Relaxed structures: P63/mmc Hf2S(10-10) on Pmn21 Te2SO7(010)

3 cells of Hf2S(10-10) on 3 of Te2SO7(010), with [1-210] along [101]; the film is strained by +4.7% and −1.7% in the plane and −1.2% along its normal. The learned potential PET-MAD placed the film on the substrate, for up to three pairs of terminations. DFT then relaxed up to 6 Å on each side of the interface, with the rest of the substrate held and the rest of the film rigid, and the same atoms of each slab alone.

The strained slab of P63/mmc Hf2S(10-10) alone (48 Hf and 24 S atoms), relaxed in r2SCAN+rVV10:
72
Lattice="4.5979 8.8242 0 -9.1958 8.8242 0 0 0 25.6" pbc="T T F"
S -7.58 11.412 6.988
S -6.047 14.354 6.988
S -4.514 17.295 6.988
Hf -0.655 1.946 8.077
Hf 0.878 4.887 8.077
Hf 2.41 7.829 8.077
Hf -6.841 9.113 8.077
Hf -5.309 12.054 8.077
Hf -3.776 14.995 8.077
Hf -1.985 4.564 9.025
Hf -5.511 6.494 9.025
Hf -0.452 7.505 9.025
Hf -3.978 9.435 9.025
Hf 1.08 10.447 9.025
Hf -2.445 12.377 9.025
S -2.981 7 9.661
S -1.449 9.941 9.661
S 0.084 12.883 9.661
S -8.346 9.942 9.985
S -6.814 12.883 9.985
S -5.281 15.824 9.985
Hf 0.02 3.456 10.973
Hf 1.553 6.398 10.973
Hf -7.517 7.603 10.971
Hf 3.086 9.339 10.973
Hf -5.984 10.544 10.971
Hf -4.452 13.486 10.971
Hf -2.931 3.201 11.812
Hf -1.399 6.142 11.812
Hf -4.564 7.857 11.809
Hf 0.134 9.083 11.812
Hf -3.032 10.799 11.809
Hf -1.499 13.74 11.809
S -3.749 5.529 12.802
S -2.216 8.471 12.802
S -7.58 11.411 12.793
S -0.684 11.412 12.802
S -6.048 14.352 12.793
S -4.515 17.293 12.793
Hf -0.744 1.985 13.779
Hf 0.789 4.926 13.779
Hf 2.322 7.867 13.779
Hf -6.75 9.075 13.773
Hf -5.218 12.016 13.773
Hf -3.685 14.958 13.773
Hf -2.142 4.666 14.672
Hf -5.35 6.392 14.671
Hf -0.609 7.607 14.672
Hf -3.818 9.334 14.671
Hf 0.924 10.549 14.672
Hf -2.285 12.275 14.671
S -2.982 7 15.619
S -1.449 9.941 15.619
S 0.084 12.883 15.619
S -8.341 9.941 15.897
S -6.809 12.882 15.897
S -5.276 15.824 15.897
Hf -0.132 3.546 16.542
Hf 1.4 6.487 16.542
Hf -7.353 7.511 16.547
Hf 2.933 9.429 16.542
Hf -5.821 10.452 16.547
Hf -4.288 13.394 16.547
Hf -2.985 3.218 17.519
Hf -1.452 6.16 17.519
Hf -4.503 7.842 17.521
Hf 0.081 9.101 17.519
Hf -2.971 10.784 17.521
Hf -1.438 13.725 17.521
S -3.744 5.531 18.551
S -2.211 8.473 18.551
S -0.678 11.414 18.551
